Relaxed structures from a DFT study of interstitial F in amorphous InGaZnO4 (cooled at 3 K/ps)

They can include metastable forms and reference structures, such as a clean host or a free molecule. Learned potentials proposed many of the starting structures, and made any amorphous part.

A periodic cell (FGa24In24O96Zn24, charge -1), relaxed in r2SCAN:
169
Lattice="12.8569 0 0 0 12.8569 0 0 0 12.8569" pbc="T T T"
Ga 2.543 1.2 0.242
Ga 9.632 7.398 0.183
In 8.075 2.954 0.258
O 9.83 9.185 0.288
Zn 2.41 11.172 0.328
O 1.152 12.728 0.378
Zn 10.232 0.021 0.572
O 6.683 9.282 0.69
O 6.454 4.467 0.76
O 10.973 6.371 0.942
Zn 12.843 6.912 0.85
O 3.861 7.129 0.865
Ga 4.669 4.046 1.004
O 8.026 6.852 1.029
Zn 4.346 9.012 0.976
In 5.566 0.561 1.052
O 0.161 8.815 1.072
O 4.176 2.204 1.174
Zn 0.369 3.609 1.199
O 1.102 5.402 1.36
Zn 7.541 10.947 1.354
In 11.193 10.181 1.503
O 7.188 1.703 1.718
O 1.549 2.111 1.695
O 9.33 3.965 1.718
O 9.274 11.652 1.777
O 11.286 0.816 2.036
O 2.846 10.229 1.989
Ga 6.811 8.124 2.201
O 6.017 11.78 2.221
In 0.397 0.271 2.325
Zn 10.46 2.491 2.359
In 7.785 5.204 2.448
Ga 10.924 5.397 2.548
O 3.961 4.552 2.604
O 11.864 3.798 2.826
O 5.069 8.78 2.784
In 1.274 9.179 2.83
O 0.015 11.067 2.769
In 4.196 6.722 3.003
In 3.078 2.513 3.122
Ga 1.273 5.72 3.124
O 6.335 6.53 3.153
In 4.431 10.946 3.227
O 8.065 8.97 3.257
O 3.458 0.152 3.376
O 2.197 7.293 3.366
O 10.869 9.424 3.425
Zn 9.571 12.644 3.415
Ga 7.417 2.175 3.452
O 9.499 6.074 3.571
O 12.376 6.313 3.551
O 9.19 1.75 3.797
Zn 9.728 8.016 3.842
O 7.072 3.908 3.951
O 1.67 4.178 4.095
O 0.868 1.032 4.305
O 6.356 1.21 4.582
Ga 7.636 10.003 4.682
In 11.934 10.605 4.749
Zn 12.716 3.8 4.77
O 8.426 11.687 4.808
O 11.008 12.524 4.783
O 0.531 8.938 4.893
O 5.881 10.705 4.882
Zn 6.141 5.343 4.989
O 3.783 2.656 5.084
O 4.279 6.022 5.119
O 3.228 10.477 5.07
In 2.482 12.699 5.155
Zn 3.083 4.459 5.432
Ga 12.358 0.678 5.488
Zn 9.683 2.541 5.454
In 12.561 7.089 5.519
Zn 9.429 5.928 5.6
O 11.723 2.454 5.737
O 10.534 7.538 5.747
O 0.801 11.506 5.716
Ga 5.449 2.314 5.755
In 6.701 12.39 5.91
O 0.055 5.187 6.245
O 7.479 6.262 6.209
O 8.063 9.056 6.194
Ga 1.68 9.855 6.167
Ga 4.624 10.135 6.304
O 9.44 4.184 6.358
O 5.158 8.396 6.37
Zn 9.73 12.133 6.417
O 5.858 3.933 6.566
Ga 3.956 6.898 6.768
O 2.401 7.947 6.801
O 10.976 10.627 6.757
O 9.545 1.27 7.016
Ga 6.811 7.827 7.018
Zn 9.901 8.989 6.998
O 2.889 0.457 7.071
O 5.937 1.129 7.115
O 3.022 5.037 7.327
O 12.296 0.296 7.354
In 7.735 4.53 7.518
F 3.011 10.445 7.539
O 5.461 11.287 7.464
O 8.101 11.903 7.54
O 0.481 9.642 7.684
In 11.284 2.193 7.856
Zn 1.308 0.856 8.049
Zn 4.556 3.918 8.044
In 1.052 4.862 8.074
O 5.289 6.528 8.077
Ga 12.3 11.214 8.104
In 7.899 1.012 8.358
Ga 1.518 8.264 8.415
In 4.482 0.308 8.488
O 0.446 2.682 8.458
O 0.458 6.827 8.629
O 7.307 8.446 8.702
O 7.55 2.963 8.814
O 10.168 8.324 8.781
In 7.019 10.676 8.923
O 3.86 2.33 8.963
O 8.639 5.686 8.993
O 0.991 12.105 9.19
Ga 8.703 7.438 9.43
Zn 11.675 7.396 9.539
O 6.355 12.783 9.583
O 10.556 2.941 9.668
O 2.431 9.118 9.72
O 11.425 11.194 9.725
Ga 2.249 10.938 9.824
Ga 5.183 6.315 9.895
O 5.207 4.458 9.95
O 3.736 11.968 10.091
O 8.853 0.54 10.241
O 1.527 4.503 10.154
Zn 9.803 4.696 10.261
O 11.499 5.627 10.34
O 5.643 9.958 10.449
Zn 6.829 3.467 10.486
In 0.371 2.638 10.642
O 8.36 10.345 10.595
In 3.427 3.433 10.665
O 3.619 6.901 10.679
Zn 4.059 8.784 10.731
O 11.976 1.052 10.918
Ga 10.21 1.585 10.879
In 10.337 9.929 11.03
Ga 7.237 0.386 11.142
O 11.848 8.516 11.1
O 6.298 7.025 11.152
Ga 0.195 5.406 11.25
O 8.903 7.519 11.296
In 12.717 12.048 11.257
O 2.19 1.965 11.47
O 8.31 4.361 11.523
O 1.359 10.639 11.534
Ga 4.846 11.439 11.528
In 7.176 8.926 11.576
O 6.614 1.999 11.792
Zn 0.655 8.867 11.883
O 1.175 6.825 11.981
O 12.657 3.868 12.23
Zn 7.224 5.826 12.296
O 3.887 9.997 12.288
O 3.595 4.557 12.424
Ga 2.99 6.322 12.355
O 6.478 12.079 12.35
O 9.657 1.662 12.616
O 11.22 11.407 12.572
O 3.861 12.677 12.85

A periodic cell (FGa24In24O96Zn24, charge -1), relaxed in HSE06:
169
Lattice="12.8569 0 0 0 12.8569 0 0 0 12.8569" pbc="T T T"
Ga 9.632 7.398 0.18
Ga 2.546 1.207 0.261
In 8.068 2.951 0.252
O 9.869 9.176 0.291
Zn 2.415 11.192 0.337
O 1.167 12.743 0.414
Zn 10.244 0.028 0.588
O 6.713 9.281 0.678
O 6.448 4.469 0.755
Zn 12.842 6.905 0.845
O 10.97 6.369 0.938
O 3.854 7.13 0.863
Ga 4.668 4.049 1.004
O 8.03 6.852 1.017
Zn 4.315 9.015 0.981
In 5.564 0.56 1.058
O 0.17 8.81 1.079
O 4.181 2.206 1.197
Zn 0.369 3.607 1.201
O 1.093 5.397 1.366
Zn 7.54 10.951 1.364
In 11.207 10.181 1.506
O 7.172 1.71 1.715
O 1.561 2.118 1.72
O 9.302 3.955 1.711
O 9.278 11.658 1.785
O 11.304 0.837 2.03
O 2.844 10.229 1.999
Ga 6.806 8.134 2.193
O 5.997 11.774 2.209
In 0.393 0.27 2.333
Zn 10.451 2.5 2.374
In 7.778 5.21 2.43
Ga 10.923 5.407 2.543
O 3.948 4.565 2.593
O 11.847 3.811 2.833
O 5.07 8.787 2.772
In 1.279 9.177 2.829
O 0.019 11.063 2.766
In 4.2 6.729 2.994
In 3.086 2.53 3.123
Ga 1.282 5.72 3.12
O 6.331 6.537 3.126
In 4.425 10.953 3.237
O 2.203 7.293 3.344
O 8.05 8.981 3.26
O 3.472 0.128 3.422
Ga 7.42 2.188 3.444
O 10.876 9.438 3.424
Zn 9.555 12.64 3.431
O 9.493 6.085 3.546
O 12.381 6.306 3.545
O 9.187 1.756 3.802
Zn 9.718 8.035 3.83
O 7.06 3.92 3.924
O 1.664 4.189 4.106
O 0.859 0.992 4.312
O 6.392 1.223 4.601
Ga 7.623 10.006 4.688
In 11.949 10.606 4.744
Zn 12.705 3.829 4.786
O 8.414 11.686 4.825
O 11.009 12.513 4.783
O 0.534 8.919 4.884
O 5.878 10.717 4.887
Zn 6.139 5.341 4.986
O 3.805 2.671 5.06
O 4.281 6.036 5.115
O 3.232 10.459 5.075
In 2.467 12.67 5.169
Zn 3.095 4.467 5.425
Ga 12.339 0.687 5.484
Zn 9.686 2.524 5.477
In 12.534 7.089 5.489
Zn 9.396 5.932 5.569
O 10.525 7.531 5.721
O 0.81 11.466 5.719
Ga 5.455 2.312 5.753
O 11.728 2.461 5.756
In 6.696 12.39 5.92
O 7.463 6.264 6.216
O 8.065 9.049 6.181
Ga 1.685 9.823 6.168
O 9.402 4.19 6.323
O 0.051 5.22 6.264
Ga 4.624 10.136 6.31
O 5.163 8.402 6.373
Zn 9.726 12.115 6.424
O 5.86 3.927 6.567
O 10.983 10.616 6.748
Ga 3.963 6.905 6.765
O 2.41 7.946 6.822
O 9.563 1.259 7.036
Ga 6.814 7.836 7.015
Zn 9.907 8.972 6.988
O 2.892 0.452 7.068
O 5.926 1.118 7.108
O 12.307 0.283 7.34
O 3.017 5.024 7.321
In 7.737 4.529 7.512
F 3.014 10.434 7.535
O 5.467 11.279 7.468
O 8.089 11.91 7.547
O 0.48 9.621 7.684
In 11.304 2.159 7.874
Zn 1.31 0.841 8.048
Zn 4.554 3.916 8.047
In 1.063 4.874 8.076
O 5.269 6.542 8.085
Ga 12.303 11.19 8.098
In 7.904 1.011 8.359
Ga 1.525 8.264 8.431
In 4.484 0.312 8.487
O 0.443 2.671 8.478
O 0.501 6.815 8.695
O 10.166 8.266 8.748
O 7.314 8.457 8.691
O 7.532 2.955 8.787
In 7.017 10.684 8.933
O 3.872 2.324 8.979
O 8.613 5.677 8.999
O 0.981 12.091 9.191
Ga 8.693 7.432 9.427
Zn 11.677 7.384 9.545
O 6.355 12.788 9.575
O 10.539 2.92 9.652
O 2.423 9.137 9.732
O 11.411 11.186 9.713
Ga 2.246 10.951 9.85
Ga 5.18 6.316 9.897
O 5.198 4.463 9.951
O 1.536 4.485 10.144
O 3.741 11.972 10.09
O 8.843 0.547 10.239
Zn 9.805 4.689 10.249
O 11.501 5.621 10.357
Zn 6.839 3.475 10.467
O 5.654 9.968 10.459
O 8.367 10.324 10.588
In 0.392 2.62 10.653
In 3.431 3.43 10.666
O 3.638 6.92 10.698
Zn 4.058 8.806 10.729
O 11.977 1.05 10.915
Ga 10.207 1.582 10.878
In 10.334 9.93 11.043
Ga 7.226 0.406 11.134
O 6.323 7.024 11.127
O 11.858 8.55 11.071
Ga 0.21 5.392 11.235
In 12.687 12.034 11.23
O 8.914 7.538 11.29
O 2.203 1.976 11.49
O 8.31 4.355 11.523
O 1.345 10.663 11.547
Ga 4.848 11.45 11.532
In 7.176 8.922 11.568
O 6.619 2.016 11.78
Zn 0.647 8.875 11.894
O 1.175 6.809 11.983
O 12.681 3.856 12.218
Zn 7.228 5.823 12.292
O 3.888 10.016 12.29
O 6.468 12.105 12.341
O 3.605 4.559 12.418
Ga 2.992 6.32 12.354
O 9.642 1.652 12.606
O 11.223 11.407 12.574
O 3.866 12.695 12.855
